Relaxed structures from a DFT study of Ga on Ge's site at the 30° Shockley partial in Ge (Fd-3m)

They can include metastable forms and reference structures, such as a clean host or a free molecule. Learned potentials proposed many of the starting structures, and made any amorphous part.

The defect in the dipole's cell (GaGe575, charge +1), relaxed in r2SCAN:
576
Lattice="21.4749 -19.7064 0.976 20.3655 19.7064 -0.8394 0 0 16.0607" pbc="T T T"
Ge 12.51 9.423 -0.338
Ge 28.771 10.252 -0.282
Ge 17.221 6.145 -0.165
Ge 26.494 6.96 -0.192
Ge 19.521 9.418 -0.153
Ge 26.471 9.412 -0.203
Ge 14.849 10.236 -0.217
Ge 21.841 10.232 -0.151
Ge 14.872 12.708 -0.191
Ge 21.943 2.86 -0.055
Ge 17.277 3.685 -0.095
Ge 24.247 3.683 -0.083
Ge 24.187 6.139 -0.14
Ge 19.543 6.957 -0.138
Ge 21.85 12.694 -0.119
Ge 17.212 13.516 -0.128
Ge 24.165 13.513 -0.15
Ge 24.205 15.972 -0.078
Ge 17.279 15.98 -0.043
Ge 19.617 16.806 -0.026
Ge 19.748 -0.416 0.087
Ge 15.198 0.403 0.073
Ge 22.048 0.402 0.064
Ge 12.932 -0.429 0.154
Ge 12.969 -2.901 0.287
Ge 26.905 -2.871 0.266
Ge 29.354 -6.952 0.426
Ge 10.747 -6.302 0.46
Ge 31.669 -6.061 0.524
Ge 10.739 -3.895 0.457
Ga 31.674 -3.588 0.458
Ge 8.409 -7.022 0.58
Ge 6.141 -2.894 0.697
Ge 34.015 -2.842 0.896
Ge 6.205 -0.408 0.873
Ge 3.947 0.43 0.975
Ge 41.294 -0.428 1.112
Ge 39.007 0.413 1.178
Ge 4.234 2.888 1.206
Ge 6.602 3.69 1.281
Ge 34.286 -0.407 1.365
Ge 6.65 6.158 1.37
Ge 34.564 3.762 1.502
Ge 34.587 6.202 1.546
Ge 8.998 6.944 1.581
Ge 11.35 10.271 1.646
Ge 32.261 2.984 1.722
Ge 13.709 6.137 1.745
Ge 29.96 7.008 1.673
Ge 29.943 9.448 1.694
Ge 9.598 -0.652 1.791
Ge 11.433 2.812 1.752
Ge 13.753 3.67 1.831
Ge 27.667 6.153 1.803
Ge 16.037 6.958 1.826
Ge 16.024 9.424 1.804
Ge 25.311 10.226 1.814
Ge 25.311 12.678 1.839
Ge 18.457 2.862 1.937
Ge 25.42 2.864 1.925
Ge 20.77 3.678 1.941
Ge 27.715 3.698 1.859
Ge 20.71 6.137 1.879
Ge 23.024 6.953 1.868
Ge 22.999 9.41 1.853
Ge 18.353 10.236 1.85
Ge 18.37 12.7 1.883
Ge 20.696 13.516 1.896
Ge 30.092 -0.409 2.026
Ge 25.56 0.406 2.016
Ge 20.753 15.977 1.977
Ge 23.074 16.807 1.951
Ge 16.286 -0.42 2.134
Ge 23.258 -0.417 2.06
Ge 11.747 0.385 2.134
Ge 18.587 0.406 2.092
Ge 18.766 -16.819 2.202
Ge 21.087 -15.988 2.176
Ge 21.073 -3.688 2.211
Ge 16.422 -2.878 2.227
Ge 23.387 -2.874 2.214
Ge 21.143 -13.527 2.256
Ge 16.528 -12.69 2.313
Ge 23.468 -12.708 2.268
Ge 16.529 -10.238 2.339
Ge 23.488 -10.244 2.302
Ge 18.841 -9.421 2.299
Ge 25.816 -9.429 2.346
Ge 18.818 -6.964 2.284
Ge 25.812 -6.963 2.325
Ge 14.174 -6.167 2.349
Ge 21.132 -6.148 2.272
Ge 14.128 -3.711 2.293
Ge 28.097 -3.668 2.33
Ge 28.139 -6.139 2.397
Ge 9.581 -3.009 2.431
Ge 30.417 -2.834 2.374
Ge 32.248 0.625 2.354
Ge 30.496 -10.276 2.509
Ge 11.897 -9.463 2.459
Ge 11.882 -7.023 2.48
Ge 32.833 -6.955 2.55
Ge 7.253 -6.218 2.607
Ge 7.276 -3.778 2.651
Ge 35.181 -6.161 2.779
Ge 7.578 0.378 2.799
Ge 35.246 -3.689 2.858
Ge 37.609 -2.902 2.954
Ge 2.832 -0.426 2.975
Ge 0.546 0.416 3.041
Ge 37.895 -0.442 3.181
Ge 35.64 0.404 3.285
Ge 7.801 2.826 3.271
Ge 35.703 2.885 3.46
Ge 10.175 6.082 3.624
Ge 33.432 7.008 3.572
Ge 10.172 3.586 3.686
Ge 31.102 3.878 3.694
Ge 31.094 6.286 3.693
Ge 12.511 6.936 3.727
Ge 12.513 9.419 3.678
Ge 28.788 10.236 3.732
Ge 26.506 6.966 3.819
Ge 26.477 9.419 3.811
Ge 14.848 10.241 3.8
Ge 14.866 12.715 3.824
Ge 14.947 2.854 3.883
Ge 28.869 2.892 3.869
Ge 17.27 3.678 3.923
Ge 24.255 3.681 3.93
Ge 17.214 6.14 3.851
Ge 24.198 6.139 3.873
Ge 19.537 6.954 3.878
Ge 19.52 9.417 3.86
Ge 21.841 10.233 3.863
Ge 21.857 12.695 3.893
Ge 17.208 13.516 3.894
Ge 24.175 13.514 3.863
Ge 24.226 15.975 3.931
Ge 28.911 0.424 3.996
Ge 21.95 2.862 3.958
Ge 17.274 15.979 3.986
Ge 19.607 16.806 4
Ge 19.796 -0.414 4.089
Ge 26.646 -0.416 4.079
Ge 15.073 0.4 4.122
Ge 22.096 0.404 4.065
Ge 22.222 -16.818 4.179
Ge 17.637 -15.981 4.232
Ge 24.56 -15.986 4.197
Ge 17.596 -3.695 4.235
Ge 19.899 -2.872 4.207
Ge 12.765 -0.455 4.231
Ge 17.676 -13.523 4.303
Ge 24.624 -13.523 4.28
Ge 19.99 -12.702 4.272
Ge 26.962 -12.711 4.343
Ge 20 -10.242 4.304
Ge 22.319 -9.426 4.305
Ge 15.348 -6.973 4.345
Ge 22.3 -6.965 4.29
Ge 17.654 -6.152 4.292
Ge 24.622 -6.154 4.315
Ge 24.559 -3.693 4.252
Ge 12.97 -2.903 4.309
Ge 26.872 -2.867 4.286
Ge 13.07 -10.266 4.436
Ge 26.992 -10.24 4.368
Ge 15.37 -9.425 4.355
Ge 29.341 -6.941 4.434
Ge 29.33 -9.426 4.487
Ge 10.7 -6.174 4.484
Ge 31.681 -6.087 4.527
Ge 10.682 -3.71 4.489
Ge 31.673 -3.589 4.461
Ge 8.405 -7.022 4.597
Ge 6.184 -2.924 4.702
Ge 6.402 -0.457 4.819
Ge 34.072 -2.864 4.868
Ge 4.099 0.409 4.94
Ge 32.313 0.63 4.924
Ge 41.229 -0.427 5.174
Ge 4.257 2.879 5.21
Ge 34.45 -0.432 5.261
Ge 38.941 0.413 5.251
Ge 6.617 3.683 5.276
Ge 6.66 6.153 5.374
Ge 34.586 3.773 5.484
Ge 32.292 2.981 5.602
Ge 34.594 6.21 5.556
Ge 9.004 6.943 5.59
Ge 29.955 7.013 5.74
Ge 29.943 9.451 5.736
Ge 11.347 10.274 5.655
Ge 11.402 2.794 5.782
Ge 13.699 6.123 5.766
Ge 27.66 6.16 5.827
Ge 16.03 6.949 5.842
Ge 16.023 9.417 5.817
Ge 25.31 10.223 5.829
Ge 30.266 -0.374 5.922
Ge 18.461 2.863 5.948
Ge 25.414 2.867 5.949
Ge 13.736 3.651 5.852
Ge 27.706 3.706 5.871
Ge 20.712 6.138 5.891
Ge 23.026 6.953 5.878
Ge 22.999 9.409 5.866
Ge 18.354 10.229 5.865
Ge 18.375 12.693 5.895
Ge 25.306 12.674 5.86
Ge 20.702 13.514 5.908
Ge 20.773 3.68 5.953
Ge 20.765 15.975 5.987
Ge 23.087 16.808 5.959
Ge 16.324 -0.422 6.099
Ge 23.227 -0.418 6.109
Ge 18.614 0.407 6.073
Ge 25.519 0.409 6.081
Ge 18.756 -16.819 6.227
Ge 21.079 -15.985 6.199
Ge 21.065 -3.69 6.231
Ge 16.426 -2.879 6.233
Ge 23.375 -2.874 6.236
Ge 21.139 -13.524 6.275
Ge 16.534 -12.686 6.323
Ge 23.464 -12.701 6.287
Ge 23.488 -10.238 6.318
Ge 18.842 -9.42 6.316
Ge 18.816 -6.964 6.304
Ge 25.813 -6.955 6.339
Ge 21.129 -6.149 6.291
Ge 14.134 -3.714 6.313
Ge 28.107 -3.659 6.328
Ge 11.574 0.358 6.256
Ge 16.53 -10.235 6.354
Ge 11.898 -9.466 6.447
Ge 25.818 -9.423 6.364
Ge 11.886 -7.027 6.443
Ge 14.18 -6.17 6.357
Ge 28.146 -6.132 6.413
Ge 30.446 -2.809 6.4
Ge 30.495 -10.277 6.524
Ge 32.834 -6.945 6.584
Ge 7.246 -6.223 6.628
Ge 9.549 -2.998 6.579
Ge 7.254 -3.786 6.7
Ge 35.18 -6.16 6.806
Ge 35.219 -3.688 6.902
Ge 2.902 -0.424 6.933
Ge 7.392 0.417 6.922
Ge 37.581 -2.89 6.972
Ge 0.614 0.417 7.011
Ge 37.741 -0.42 7.243
Ge 9.529 -0.646 7.253
Ge 7.765 2.849 7.305
Ge 35.436 0.443 7.364
Ge 35.655 2.91 7.482
Ge 10.166 6.088 7.643
Ge 33.435 7.009 7.586
Ge 10.154 3.594 7.707
Ge 31.16 3.696 7.693
Ge 31.14 6.159 7.699
Ge 12.505 6.94 7.741
Ge 12.511 9.425 7.692
Ge 28.771 10.252 7.748
Ge 26.493 6.964 7.838
Ge 26.47 9.414 7.828
Ge 14.851 10.235 7.813
Ge 14.875 12.706 7.839
Ge 29.08 0.441 7.947
Ge 14.963 2.851 7.894
Ge 28.87 2.89 7.873
Ge 17.277 3.684 7.935
Ge 24.245 3.684 7.947
Ge 17.221 6.145 7.865
Ge 24.186 6.141 7.89
Ge 19.543 6.956 7.892
Ge 19.522 9.417 7.877
Ge 21.842 10.232 7.879
Ge 21.85 12.693 7.911
Ge 17.215 13.514 7.902
Ge 24.165 13.513 7.881
Ge 21.941 2.861 7.975
Ge 17.278 15.978 7.987
Ge 24.208 15.971 7.952
Ge 19.618 16.806 8.005
Ge 19.745 -0.416 8.117
Ge 26.769 -0.412 8.059
Ge 15.199 0.402 8.104
Ge 22.045 0.403 8.093
Ge 22.238 -16.817 8.187
Ge 24.574 -15.988 8.201
Ge 19.887 -2.873 8.225
Ge 12.933 -0.429 8.184
Ge 17.613 -15.987 8.252
Ge 17.665 -13.526 8.32
Ge 24.631 -13.525 8.289
Ge 19.983 -12.706 8.29
Ge 20 -10.244 8.32
Ge 22.32 -9.425 8.322
Ge 22.305 -6.963 8.304
Ge 17.643 -6.151 8.31
Ge 24.628 -6.149 8.331
Ge 17.585 -3.693 8.252
Ge 24.571 -3.686 8.26
Ge 12.969 -2.901 8.318
Ge 26.896 -2.866 8.298
Ge 26.97 -12.719 8.353
Ge 26.992 -10.246 8.382
Ge 15.363 -9.431 8.372
Ge 15.336 -6.978 8.363
Ge 13.052 -10.249 8.452
Ge 29.329 -9.429 8.504
Ge 29.332 -6.944 8.456
Ge 10.747 -6.302 8.49
Ge 10.739 -3.895 8.487
Ge 31.665 -3.594 8.497
Ge 8.409 -7.022 8.611
Ge 31.668 -6.091 8.557
Ge 6.143 -2.894 8.727
Ge 34.039 -2.84 8.914
Ge 6.206 -0.408 8.903
Ge 3.948 0.431 9.006
Ge 41.294 -0.427 9.143
Ge 39.007 0.413 9.209
Ge 4.235 2.889 9.237
Ge 6.603 3.691 9.311
Ge 34.263 -0.392 9.387
Ge 6.65 6.159 9.401
Ge 34.564 3.763 9.533
Ge 34.587 6.203 9.577
Ge 8.998 6.944 9.611
Ge 29.959 7.009 9.703
Ge 29.943 9.449 9.725
Ge 11.348 10.271 9.672
Ge 9.599 -0.653 9.822
Ge 11.433 2.811 9.782
Ge 32.259 2.993 9.752
Ge 13.71 6.134 9.774
Ge 27.666 6.155 9.832
Ge 16.025 9.424 9.835
Ge 25.311 10.227 9.845
Ge 13.754 3.668 9.86
Ge 27.712 3.701 9.888
Ge 20.71 6.137 9.91
Ge 16.038 6.958 9.856
Ge 23.024 6.953 9.899
Ge 23 9.41 9.884
Ge 18.354 10.235 9.88
Ge 18.371 12.699 9.915
Ge 25.311 12.679 9.87
Ge 20.697 13.516 9.926
Ge 30.092 -0.399 10.046
Ge 25.555 0.408 10.047
Ge 18.456 2.862 9.967
Ge 25.418 2.866 9.954
Ge 20.77 3.678 9.972
Ge 20.757 15.977 10.005
Ge 23.077 16.807 9.98
Ge 23.254 -0.417 10.089
Ge 18.586 0.406 10.123
Ge 18.766 -16.819 10.233
Ge 21.087 -15.988 10.207
Ge 21.069 -3.689 10.24
Ge 23.382 -2.874 10.245
Ge 16.285 -0.42 10.165
Ge 11.747 0.384 10.164
Ge 21.143 -13.527 10.287
Ge 16.528 -12.691 10.344
Ge 23.468 -12.708 10.299
Ge 23.487 -10.244 10.332
Ge 18.841 -9.421 10.329
Ge 18.818 -6.964 10.314
Ge 21.131 -6.148 10.303
Ge 14.127 -3.711 10.324
Ge 16.421 -2.878 10.259
Ge 16.529 -10.238 10.369
Ge 25.816 -9.43 10.378
Ge 25.806 -6.964 10.357
Ge 14.174 -6.167 10.38
Ge 28.135 -6.145 10.439
Ge 28.088 -3.678 10.351
Ge 30.413 -2.825 10.431
Ge 32.241 0.638 10.396
Ge 30.494 -10.276 10.543
Ge 11.897 -9.462 10.489
Ge 11.882 -7.022 10.51
Ge 9.582 -3.009 10.462
Ge 32.838 -6.947 10.607
Ge 7.254 -6.218 10.637
Ge 7.277 -3.778 10.682
Ge 35.189 -6.166 10.814
Ge 7.578 0.378 10.829
Ge 35.232 -3.698 10.912
Ge 37.603 -2.901 10.979
Ge 2.833 -0.426 11.005
Ge 0.547 0.416 11.071
Ge 37.891 -0.443 11.209
Ge 35.631 0.392 11.318
Ge 7.801 2.825 11.301
Ge 35.699 2.879 11.489
Ge 33.432 7.008 11.603
Ge 10.172 3.586 11.715
Ge 31.102 3.88 11.726
Ge 10.175 6.082 11.655
Ge 31.094 6.287 11.723
Ge 12.514 9.416 11.707
Ge 12.511 6.934 11.753
Ge 26.477 9.418 11.842
Ge 14.848 10.241 11.831
Ge 28.788 10.235 11.763
Ge 14.947 2.854 11.913
Ge 28.868 2.89 11.892
Ge 17.214 6.14 11.882
Ge 24.198 6.139 11.903
Ge 19.537 6.954 11.908
Ge 26.506 6.965 11.85
Ge 19.52 9.417 11.891
Ge 21.841 10.233 11.894
Ge 14.866 12.715 11.866
Ge 21.857 12.695 11.923
Ge 17.208 13.516 11.924
Ge 24.175 13.514 11.894
Ge 28.906 0.423 12.024
Ge 21.95 2.862 11.989
Ge 17.27 3.678 11.953
Ge 24.255 3.68 11.961
Ge 17.274 15.979 12.012
Ge 24.226 15.975 11.961
Ge 19.608 16.805 12.024
Ge 19.796 -0.414 12.119
Ge 26.642 -0.417 12.106
Ge 22.096 0.405 12.096
Ge 22.222 -16.817 12.209
Ge 24.56 -15.986 12.227
Ge 19.9 -2.872 12.238
Ge 15.073 0.4 12.153
Ge 17.634 -15.984 12.262
Ge 17.675 -13.525 12.333
Ge 24.624 -13.524 12.311
Ge 19.989 -12.704 12.302
Ge 19.999 -10.243 12.334
Ge 22.319 -9.427 12.336
Ge 22.3 -6.966 12.321
Ge 17.654 -6.152 12.323
Ge 24.622 -6.154 12.35
Ge 17.596 -3.695 12.265
Ge 24.561 -3.693 12.274
Ge 12.97 -2.903 12.34
Ge 26.875 -2.867 12.319
Ge 12.765 -0.455 12.262
Ge 26.962 -12.712 12.374
Ge 26.991 -10.241 12.401
Ge 15.37 -9.425 12.386
Ge 15.348 -6.973 12.375
Ge 13.07 -10.265 12.466
Ge 29.329 -9.427 12.522
Ge 29.34 -6.943 12.476
Ge 10.7 -6.174 12.514
Ge 10.682 -3.71 12.52
Ge 31.665 -3.591 12.516
Ge 8.405 -7.022 12.628
Ge 31.678 -6.089 12.579
Ge 6.185 -2.924 12.733
Ge 6.402 -0.457 12.85
Ge 34.067 -2.869 12.923
Ge 4.099 0.409 12.97
Ge 32.302 0.626 12.965
Ge 41.228 -0.428 13.202
Ge 4.257 2.878 13.24
Ge 34.443 -0.434 13.299
Ge 38.939 0.412 13.282
Ge 6.616 3.681 13.306
Ge 6.659 6.152 13.405
Ge 34.585 3.771 13.515
Ge 32.291 2.98 13.635
Ge 34.594 6.209 13.586
Ge 9.003 6.942 13.621
Ge 11.35 10.266 13.681
Ge 11.401 2.794 13.813
Ge 13.698 6.124 13.796
Ge 29.956 7.013 13.771
Ge 16.021 9.417 13.849
Ge 29.943 9.451 13.767
Ge 30.25 -0.389 13.94
Ge 13.736 3.652 13.882
Ge 27.709 3.701 13.901
Ge 20.713 6.138 13.922
Ge 27.661 6.156 13.856
Ge 16.03 6.949 13.872
Ge 23.026 6.952 13.909
Ge 22.998 9.409 13.897
Ge 18.352 10.23 13.895
Ge 25.31 10.223 13.86
Ge 18.374 12.695 13.927
Ge 25.306 12.674 13.891
Ge 20.701 13.514 13.938
Ge 18.462 2.863 13.979
Ge 25.416 2.865 13.979
Ge 20.774 3.679 13.984
Ge 20.762 15.976 14.015
Ge 23.085 16.808 13.988
Ge 16.324 -0.421 14.13
Ge 23.23 -0.418 14.139
Ge 18.615 0.407 14.104
Ge 25.522 0.407 14.114
Ge 21.078 -15.986 14.229
Ge 18.755 -16.82 14.257
Ge 21.139 -13.525 14.305
Ge 23.464 -12.702 14.318
Ge 23.489 -10.238 14.348
Ge 18.842 -9.42 14.346
Ge 18.816 -6.964 14.335
Ge 21.13 -6.149 14.322
Ge 14.134 -3.714 14.344
Ge 21.07 -3.69 14.26
Ge 28.122 -3.649 14.348
Ge 16.427 -2.879 14.264
Ge 23.382 -2.875 14.265
Ge 11.574 0.359 14.286
Ge 16.534 -12.687 14.353
Ge 16.531 -10.235 14.384
Ge 25.818 -9.422 14.396
Ge 25.82 -6.954 14.371
Ge 14.18 -6.17 14.388
Ge 11.898 -9.466 14.477
Ge 11.886 -7.027 14.474
Ge 28.151 -6.125 14.455
Ge 30.45 -2.8 14.462
Ge 30.496 -10.279 14.558
Ge 32.828 -6.96 14.637
Ge 9.548 -2.998 14.61
Ge 7.246 -6.223 14.659
Ge 7.253 -3.786 14.731
Ge 35.172 -6.155 14.84
Ge 35.226 -3.681 14.963
Ge 37.586 -2.892 14.997
Ge 2.901 -0.424 14.963
Ge 0.613 0.416 15.041
Ge 7.392 0.416 14.952
Ge 9.529 -0.646 15.284
Ge 37.74 -0.423 15.273
Ge 7.765 2.849 15.335
Ge 35.436 0.444 15.401
Ge 35.657 2.91 15.511
Ge 33.435 7.008 15.617
Ge 10.153 3.594 15.738
Ge 31.16 3.694 15.726
Ge 10.166 6.087 15.674
Ge 31.141 6.157 15.73
Ge 12.504 6.94 15.772
Ge 14.962 2.853 15.925
Ge 28.871 2.884 15.904
Ge 29.087 0.436 15.982
Ge 26.775 -0.415 16.09
Ge 22.236 -16.819 16.216
Ge 24.572 -15.991 16.231
Ge 17.614 -15.986 16.282
Ge 24.629 -13.528 16.319
Ge 19.983 -12.705 16.32
Ge 20.001 -10.243 16.35
Ge 22.307 -6.962 16.335
Ge 17.643 -6.151 16.34
Ge 17.588 -3.692 16.282
Ge 24.579 -3.685 16.29
Ge 19.892 -2.873 16.255
Ge 17.666 -13.525 16.351
Ge 26.967 -12.724 16.383
Ge 26.991 -10.252 16.412
Ge 15.364 -9.431 16.402
Ge 22.32 -9.425 16.352
Ge 15.336 -6.978 16.394
Ge 24.63 -6.148 16.362
Ge 13.053 -10.25 16.482
Ge 29.322 -9.432 16.534
